Relaxed structures from a DFT study of these cases:
- the reaction Ti(CF3COO)2* + CF3COOH(g) → Ti(CF3COO)3* + H* (on O) at a top Ti atom (originally bonded to 5 O) on bare rutile TiO2(110)
- a top Ti atom (originally bonded to 5 O) carrying 2 CF3COO (the surface has 2 H on its O atoms) on bare rutile TiO2(110)
- a top Ti atom (originally bonded to 5 O) carrying 3 CF3COO (the surface has 3 H on its O atoms) on bare rutile TiO2(110)

They can include metastable forms and reference structures, such as a clean host or a free molecule. Learned potentials proposed many of the starting structures, and made any amorphous part.

A slab (C6F9H15O84Ti36), relaxed in r2SCAN+rVV10 with the first 54 atoms held:
150
Lattice="10.9719 0 0 3.3121 10.4601 0 0 0 30" pbc="T T F"
H 0.693 0.504 6
H 3.074 2.247 6
H 5.455 3.991 6
H 7.835 5.734 6
H 10.216 7.477 6
H 12.597 9.221 6
H 6.201 1.511 6.433
O 2.484 1.582 6.391
O 4.865 3.325 6.391
H 8.581 3.255 6.433
H 10.962 4.998 6.433
O 7.245 5.068 6.391
H 2.371 6.741 6.433
O 9.626 6.812 6.391
H 4.751 8.485 6.433
O 12.007 8.555 6.391
H 7.132 10.228 6.433
O 3.415 10.299 6.391
O 6.676 0.872 7.001
O 9.057 2.615 7.001
O 11.438 4.358 7.001
O 2.846 6.102 7.001
O 5.227 7.845 7.001
O 7.608 9.588 7.001
Ti 0 0 8.27
Ti 5.486 0 8.27
O 9.032 0.152 8.27
O 4.321 1.591 8.27
Ti 2.381 1.743 8.27
Ti 7.867 1.743 8.27
O 11.413 1.895 8.27
O 6.701 3.335 8.27
Ti 4.761 3.487 8.27
Ti 10.247 3.487 8.27
O 2.821 3.639 8.27
O 9.082 5.078 8.27
Ti 1.656 5.23 8.27
Ti 7.142 5.23 8.27
O 5.202 5.382 8.27
O 11.463 6.821 8.27
Ti 4.037 6.973 8.27
Ti 9.523 6.973 8.27
O 7.583 7.125 8.27
O 2.871 8.565 8.27
Ti 6.417 8.717 8.27
Ti 11.903 8.717 8.27
O 9.963 8.869 8.27
O 5.252 10.308 8.27
O 6.676 0.872 9.538
O 9.057 2.615 9.538
O 11.438 4.358 9.538
O 2.846 6.102 9.538
O 5.227 7.845 9.538
O 7.608 9.588 9.538
O 0.013 0.014 10.3
O 2.39 1.74 10.291
O 4.766 3.5 10.291
O 7.133 5.22 10.293
O 9.534 6.979 10.285
O 11.94 8.736 10.291
Ti 8.323 6.091 11.424
Ti 10.765 7.881 11.433
O 4.749 1.012 11.517
O 7.116 2.763 11.521
Ti 5.876 4.315 11.485
O 9.485 4.521 11.514
O 11.872 6.267 11.518
O 7.178 7.679 11.536
O 3.303 8.008 11.523
O 9.572 9.426 11.529
Ti 13.205 9.65 11.494
O 5.688 9.736 11.538
O 8.623 0.717 11.572
Ti 1.249 0.945 11.64
Ti 6.694 0.88 11.57
Ti 3.529 2.549 11.573
O 10.987 2.464 11.568
Ti 9.055 2.629 11.607
O 2.412 4.219 11.569
Ti 11.44 4.377 11.643
O 4.798 5.945 11.578
Ti 2.853 6.095 11.61
Ti 5.221 7.87 11.605
Ti 7.609 9.582 11.584
O 2.398 1.764 12.795
O 7.174 5.231 12.823
O 9.53 6.972 12.82
O 11.909 8.704 12.815
O 4.816 3.422 12.86
O 3.366 10.427 12.877
O 6.624 0.894 13.522
O 9.002 2.669 13.521
O 11.362 4.413 13.514
O 2.797 6.186 13.5
O 5.227 7.897 13.532
O 7.633 9.58 13.506
H 2.387 2.989 14.176
Ti 7.111 5.239 14.602
Ti 9.534 6.965 14.6
Ti 11.981 8.765 14.605
O 2.813 3.731 14.653
Ti 8.856 10.4 14.704
O 9.037 0.143 14.846
Ti 0.118 0.154 14.814
Ti 4.788 3.413 14.764
Ti 12.652 5.347 14.848
O 5.227 5.373 14.821
O 11.249 1.9 14.866
O 6.684 3.381 14.93
Ti 10.195 3.465 14.865
O 2.812 8.538 14.907
Ti 6.344 8.613 14.906
O 9.963 8.849 14.934
Ti 7.938 1.765 14.982
O 9.051 5.142 14.963
O 11.413 6.871 14.961
Ti 4.011 6.974 14.983
O 7.602 7.115 14.951
O 4.339 1.581 15.126
O 5.322 10.343 15.165
O 2.846 6.017 16.033
O 6.712 0.828 16.075
O 9.025 2.651 16.059
O 11.463 4.336 16.11
O 5.222 7.816 16.067
O 7.566 9.667 16.078
Ti 3.216 0.692 16.439
O 4.537 3.732 16.815
H 11.896 3.765 16.762
O 14.15 10.355 16.84
H 6.684 0.559 17.068
O 2.646 2.567 17.143
C 3.502 3.45 17.439
C 3.997 10.111 17.748
O 5.197 10.457 17.815
O 4.405 0.893 18.016
O 6.415 0.009 18.427
F 2.834 8.187 18.45
C 5.223 0.165 18.672
C 3.213 4.241 18.737
F 1.93 4.631 18.753
F 3.988 5.307 18.854
C 3.424 9.29 18.929
F 7.327 8.745 19.368
F 13.473 10.017 19.57
F 3.42 3.436 19.787
F 4.365 8.931 19.792
C 7.915 9.852 19.86
F 3.676 0.118 20.486
F 8.838 9.482 20.741

A slab (C6F9H15O84Ti36), relaxed in r2SCAN+rVV10 with the first 54 atoms held:
150
Lattice="10.9719 0 0 3.3121 10.4601 0 0 0 30" pbc="T T F"
H 0.693 0.504 6
H 3.074 2.247 6
H 5.455 3.991 6
H 7.835 5.734 6
H 10.216 7.477 6
H 12.597 9.221 6
H 6.201 1.511 6.433
O 2.484 1.582 6.391
O 4.865 3.325 6.391
H 8.581 3.255 6.433
H 10.962 4.998 6.433
O 7.245 5.068 6.391
H 2.371 6.741 6.433
O 9.626 6.812 6.391
H 4.751 8.485 6.433
O 12.007 8.555 6.391
H 7.132 10.228 6.433
O 3.415 10.299 6.391
O 6.676 0.872 7.001
O 9.057 2.615 7.001
O 11.438 4.358 7.001
O 2.846 6.102 7.001
O 5.227 7.845 7.001
O 7.608 9.588 7.001
Ti 0 0 8.27
Ti 5.486 0 8.27
O 9.032 0.152 8.27
O 4.321 1.591 8.27
Ti 2.381 1.743 8.27
Ti 7.867 1.743 8.27
O 11.413 1.895 8.27
O 6.701 3.335 8.27
Ti 4.761 3.487 8.27
Ti 10.247 3.487 8.27
O 2.821 3.639 8.27
O 9.082 5.078 8.27
Ti 1.656 5.23 8.27
Ti 7.142 5.23 8.27
O 5.202 5.382 8.27
O 11.463 6.821 8.27
Ti 4.037 6.973 8.27
Ti 9.523 6.973 8.27
O 7.583 7.125 8.27
O 2.871 8.565 8.27
Ti 6.417 8.717 8.27
Ti 11.903 8.717 8.27
O 9.963 8.869 8.27
O 5.252 10.308 8.27
O 6.676 0.872 9.538
O 9.057 2.615 9.538
O 11.438 4.358 9.538
O 2.846 6.102 9.538
O 5.227 7.845 9.538
O 7.608 9.588 9.538
O 0.013 0.018 10.297
O 2.39 1.745 10.292
O 4.763 3.498 10.292
O 7.136 5.218 10.292
O 9.537 6.978 10.286
O 11.935 8.733 10.29
Ti 8.319 6.093 11.423
Ti 10.767 7.876 11.438
O 4.742 1.004 11.521
O 7.11 2.761 11.52
Ti 5.874 4.311 11.487
O 9.492 4.526 11.528
O 11.873 6.266 11.529
O 7.18 7.68 11.531
O 3.305 8.01 11.516
O 9.564 9.423 11.532
Ti 7.615 9.586 11.532
O 5.693 9.74 11.528
Ti 13.199 9.658 11.491
O 8.619 0.713 11.576
Ti 1.248 0.947 11.637
Ti 6.696 0.884 11.572
O 10.989 2.467 11.58
Ti 3.525 2.557 11.583
O 2.413 4.219 11.574
O 4.805 5.953 11.576
Ti 2.848 6.091 11.626
Ti 5.21 7.871 11.577
Ti 9.054 2.638 11.661
Ti 11.436 4.373 11.654
O 2.399 1.76 12.797
O 7.174 5.228 12.817
O 9.526 6.974 12.825
O 11.911 8.702 12.812
O 4.817 3.425 12.861
O 3.365 10.424 12.868
O 6.612 0.891 13.518
O 8.988 2.669 13.529
O 11.38 4.408 13.533
O 2.817 6.186 13.499
O 5.229 7.928 13.53
O 7.62 9.564 13.514
H 2.397 2.989 14.197
Ti 7.112 5.23 14.596
Ti 9.532 6.969 14.606
Ti 11.989 8.754 14.604
O 2.824 3.739 14.659
Ti 6.423 8.677 14.74
Ti 8.895 10.428 14.743
Ti 0.114 0.145 14.806
O 9.033 0.138 14.848
Ti 4.782 3.399 14.779
O 5.23 5.393 14.831
O 11.241 1.881 14.863
O 6.679 3.385 14.936
Ti 3.916 6.892 14.906
O 2.823 8.536 14.896
O 9.962 8.856 14.931
Ti 7.984 1.791 14.97
Ti 10.27 3.507 14.999
O 9.03 5.16 14.979
Ti 12.542 5.253 14.969
O 11.409 6.887 14.966
O 7.578 7.131 14.951
O 4.337 1.578 15.131
O 5.324 10.309 15.15
O 6.717 0.837 16.079
O 9.014 2.649 16.098
O 11.442 4.364 16.082
O 2.856 6.042 16.051
O 5.214 7.825 16.125
O 7.572 9.656 16.057
Ti 3.202 0.665 16.451
O 4.522 3.744 16.81
O 14.129 10.332 16.843
H 5.526 7.404 16.934
H 6.713 0.541 17.055
O 2.696 2.492 17.164
C 3.503 3.414 17.447
C 3.972 10.111 17.753
O 5.184 10.429 17.804
O 4.411 0.791 18.029
O 9.722 10.323 18.395
C 8.518 10.429 18.597
C 3.199 4.189 18.751
F 1.929 4.582 18.778
F 3.985 5.256 18.88
F 7.264 8.464 18.896
F 13.147 9.027 18.879
C 3.463 9.329 18.988
F 4.162 8.185 19.088
C 7.849 9.46 19.604
F 3.417 3.374 19.792
F 3.652 10.036 20.101
F 6.904 10.064 20.321
F 8.733 8.913 20.428

A slab (C6F9H15O84Ti36), relaxed in r2SCAN+rVV10 with the first 54 atoms held:
150
Lattice="10.9719 0 0 3.3121 10.4601 0 0 0 30" pbc="T T F"
H 0.693 0.504 6
H 3.074 2.247 6
H 5.455 3.991 6
H 7.835 5.734 6
H 10.216 7.477 6
H 12.597 9.221 6
H 6.201 1.511 6.433
O 2.484 1.582 6.391
O 4.865 3.325 6.391
H 8.581 3.255 6.433
H 10.962 4.998 6.433
O 7.245 5.068 6.391
H 2.371 6.741 6.433
O 9.626 6.812 6.391
H 4.751 8.485 6.433
O 12.007 8.555 6.391
H 7.132 10.228 6.433
O 3.415 10.299 6.391
O 6.676 0.872 7.001
O 9.057 2.615 7.001
O 11.438 4.358 7.001
O 2.846 6.102 7.001
O 5.227 7.845 7.001
O 7.608 9.588 7.001
Ti 0 0 8.27
Ti 5.486 0 8.27
O 9.032 0.152 8.27
O 4.321 1.591 8.27
Ti 2.381 1.743 8.27
Ti 7.867 1.743 8.27
O 11.413 1.895 8.27
O 6.701 3.335 8.27
Ti 4.761 3.487 8.27
Ti 10.247 3.487 8.27
O 2.821 3.639 8.27
O 9.082 5.078 8.27
Ti 1.656 5.23 8.27
Ti 7.142 5.23 8.27
O 5.202 5.382 8.27
O 11.463 6.821 8.27
Ti 4.037 6.973 8.27
Ti 9.523 6.973 8.27
O 7.583 7.125 8.27
O 2.871 8.565 8.27
Ti 6.417 8.717 8.27
Ti 11.903 8.717 8.27
O 9.963 8.869 8.27
O 5.252 10.308 8.27
O 6.676 0.872 9.538
O 9.057 2.615 9.538
O 11.438 4.358 9.538
O 2.846 6.102 9.538
O 5.227 7.845 9.538
O 7.608 9.588 9.538
O 10.975 0.016 10.293
O 2.396 1.755 10.294
O 4.756 3.492 10.294
O 7.136 5.219 10.289
O 9.529 6.974 10.287
O 11.931 8.734 10.293
Ti 8.294 6.092 11.438
Ti 10.727 7.891 11.426
O 4.741 1.007 11.53
O 7.115 2.76 11.513
Ti 5.86 4.313 11.481
O 9.495 4.524 11.529
O 11.872 6.271 11.524
O 7.181 7.679 11.534
O 3.304 8.016 11.515
O 9.563 9.426 11.531
Ti 7.605 9.607 11.531
O 5.692 9.739 11.514
Ti 13.172 9.671 11.486
O 8.62 0.711 11.582
Ti 1.265 0.935 11.581
Ti 6.669 0.919 11.564
O 10.992 2.468 11.579
Ti 3.49 2.612 11.646
O 2.415 4.227 11.584
O 4.802 5.956 11.574
Ti 2.823 6.129 11.626
Ti 5.213 7.854 11.586
Ti 9.067 2.63 11.663
Ti 11.418 4.385 11.651
O 2.376 1.739 12.798
O 7.172 5.218 12.817
O 9.528 6.973 12.826
O 11.903 8.701 12.816
O 4.821 3.433 12.854
O 3.372 10.414 12.868
O 6.615 0.908 13.521
O 8.995 2.68 13.529
O 11.388 4.429 13.532
O 2.82 6.213 13.504
O 5.234 7.936 13.527
O 7.621 9.571 13.512
H 1.23 2.123 14.297
Ti 7.094 5.175 14.605
Ti 9.539 6.98 14.608
Ti 11.919 8.76 14.596
Ti 5.553 0.028 14.74
O 2.9 3.833 14.721
Ti 6.455 8.649 14.739
O 9.056 0.148 14.819
O 11.361 1.931 14.759
Ti 4.606 3.433 14.79
Ti 3.378 10.438 14.776
Ti 12.604 5.216 14.95
O 5.235 5.414 14.851
Ti 3.938 6.885 14.923
O 2.842 8.592 14.884
O 9.963 8.873 14.916
Ti 7.967 1.841 14.967
O 6.723 3.395 14.963
Ti 10.252 3.581 15.009
O 9.043 5.161 14.993
O 11.413 6.905 14.961
O 7.59 7.132 14.958
O 4.319 1.544 15.134
O 5.279 10.307 15.15
O 6.735 0.834 16.075
O 9.106 2.6 16.084
O 11.464 4.371 16.078
O 2.84 6.135 16.071
O 5.221 7.841 16.129
O 7.555 9.65 16.055
Ti 3.176 0.648 16.452
O 14.095 10.436 16.837
O 4.554 3.713 16.858
H 6.715 0.53 17.049
H 5.517 7.441 16.954
O 2.706 2.484 17.176
C 3.533 3.382 17.489
C 3.919 10.202 17.762
O 5.145 10.448 17.812
O 4.391 0.76 18.031
O 9.704 10.289 18.377
C 8.501 10.39 18.582
C 3.239 4.127 18.811
F 1.968 4.519 18.853
F 7.208 8.442 18.852
F 13.018 9.307 18.931
F 4.025 5.193 18.956
C 3.358 9.494 19.019
F 3.953 8.293 19.129
C 7.832 9.406 19.575
F 3.463 3.292 19.835
F 3.625 10.2 20.116
F 6.917 10.009 20.329
F 8.721 8.814 20.362

A slab (C6F9H15O84Ti36), relaxed in r2SCAN+rVV10 with the first 54 atoms held:
150
Lattice="10.9719 0 0 3.3121 10.4601 0 0 0 30" pbc="T T F"
H 0.693 0.504 6
H 3.074 2.247 6
H 5.455 3.991 6
H 7.835 5.734 6
H 10.216 7.477 6
H 12.597 9.221 6
H 6.201 1.511 6.433
O 2.484 1.582 6.391
O 4.865 3.325 6.391
H 8.581 3.255 6.433
H 10.962 4.998 6.433
O 7.245 5.068 6.391
H 2.371 6.741 6.433
O 9.626 6.812 6.391
H 4.751 8.485 6.433
O 12.007 8.555 6.391
H 7.132 10.228 6.433
O 3.415 10.299 6.391
O 6.676 0.872 7.001
O 9.057 2.615 7.001
O 11.438 4.358 7.001
O 2.846 6.102 7.001
O 5.227 7.845 7.001
O 7.608 9.588 7.001
Ti 0 0 8.27
Ti 5.486 0 8.27
O 9.032 0.152 8.27
O 4.321 1.591 8.27
Ti 2.381 1.743 8.27
Ti 7.867 1.743 8.27
O 11.413 1.895 8.27
O 6.701 3.335 8.27
Ti 4.761 3.487 8.27
Ti 10.247 3.487 8.27
O 2.821 3.639 8.27
O 9.082 5.078 8.27
Ti 1.656 5.23 8.27
Ti 7.142 5.23 8.27
O 5.202 5.382 8.27
O 11.463 6.821 8.27
Ti 4.037 6.973 8.27
Ti 9.523 6.973 8.27
O 7.583 7.125 8.27
O 2.871 8.565 8.27
Ti 6.417 8.717 8.27
Ti 11.903 8.717 8.27
O 9.963 8.869 8.27
O 5.252 10.308 8.27
O 6.676 0.872 9.538
O 9.057 2.615 9.538
O 11.438 4.358 9.538
O 2.846 6.102 9.538
O 5.227 7.845 9.538
O 7.608 9.588 9.538
O 2.401 1.736 10.295
O 4.785 3.468 10.295
O 7.146 5.206 10.292
O 9.548 6.954 10.285
O 11.942 8.718 10.289
O 3.341 10.444 10.293
Ti 8.317 6.069 11.433
Ti 10.757 7.87 11.431
O 8.647 0.718 11.531
O 10.998 2.463 11.546
Ti 9.063 2.597 11.506
O 2.418 4.215 11.549
Ti 5.874 4.287 11.496
O 9.507 4.509 11.543
O 4.789 5.927 11.532
Ti 2.858 6.096 11.513
O 11.891 6.253 11.543
O 7.203 7.675 11.53
O 9.567 9.406 11.528
Ti 7.613 9.579 11.533
Ti 13.205 9.646 11.491
Ti 1.28 0.914 11.63
O 4.758 1.002 11.569
Ti 3.521 2.55 11.632
O 7.136 2.762 11.567
O 3.3 7.987 11.569
O 5.693 9.719 11.574
Ti 6.691 0.858 11.692
Ti 11.451 4.346 11.653
Ti 5.244 7.823 11.699
O 2.396 1.738 12.794
O 7.178 5.226 12.821
O 9.544 6.96 12.824
O 11.912 8.684 12.815
O 10.966 0.02 12.868
O 4.759 3.507 12.876
O 6.732 0.82 13.525
O 9.068 2.616 13.522
O 2.863 6.104 13.532
O 5.278 7.771 13.532
O 7.65 9.549 13.526
O 11.442 4.367 13.553
Ti 7.093 5.224 14.61
Ti 9.534 6.976 14.602
Ti 11.937 8.769 14.603
Ti 0.137 0.002 14.801
O 8.982 0.104 14.82
Ti 4.732 3.366 14.809
Ti 10.118 3.472 14.783
Ti 1.731 5.358 14.78
O 4.59 1.622 14.911
Ti 7.928 1.744 14.932
O 6.725 3.358 14.932
O 5.276 5.42 14.862
O 2.852 8.559 14.933
Ti 6.492 8.754 14.867
O 5.152 10.065 14.886
Ti 8.748 10.413 14.873
O 11.47 1.95 15.023
O 2.77 3.614 15.032
O 9.116 5.097 14.982
O 11.447 6.802 14.979
Ti 4.036 6.938 14.975
O 7.64 7.062 14.955
O 10.021 8.806 14.951
O 9.073 2.594 16.027
O 2.869 6.091 16.041
O 7.63 9.576 16.031
O 6.76 0.794 16.174
Ti 1.792 2.553 16.229
O 11.537 4.229 16.178
O 5.284 7.786 16.186
O 10.698 0.129 16.83
H 6.372 1.239 16.939
O 4.729 3.718 16.864
H 5.059 8.363 16.942
O 2.77 1.151 16.983
H 11.283 4.573 17.042
C 10.692 1.04 17.684
O 11.408 2.068 17.736
O 2.654 3.703 17.743
C 3.86 4.033 17.707
C 2.891 0.249 17.909
O 5.475 9.768 18.114
F 4.991 1.344 18.384
F 8.66 0.111 18.505
F 5.282 5.775 18.469
C 4.082 0.472 18.875
C 9.71 0.855 18.865
C 4.363 4.9 18.886
F 8.019 9.794 19.141
F 9.261 2.029 19.308
F 3.37 5.569 19.463
F 4.93 4.1 19.802
F 10.343 0.234 19.869
F 3.617 0.99 20.017
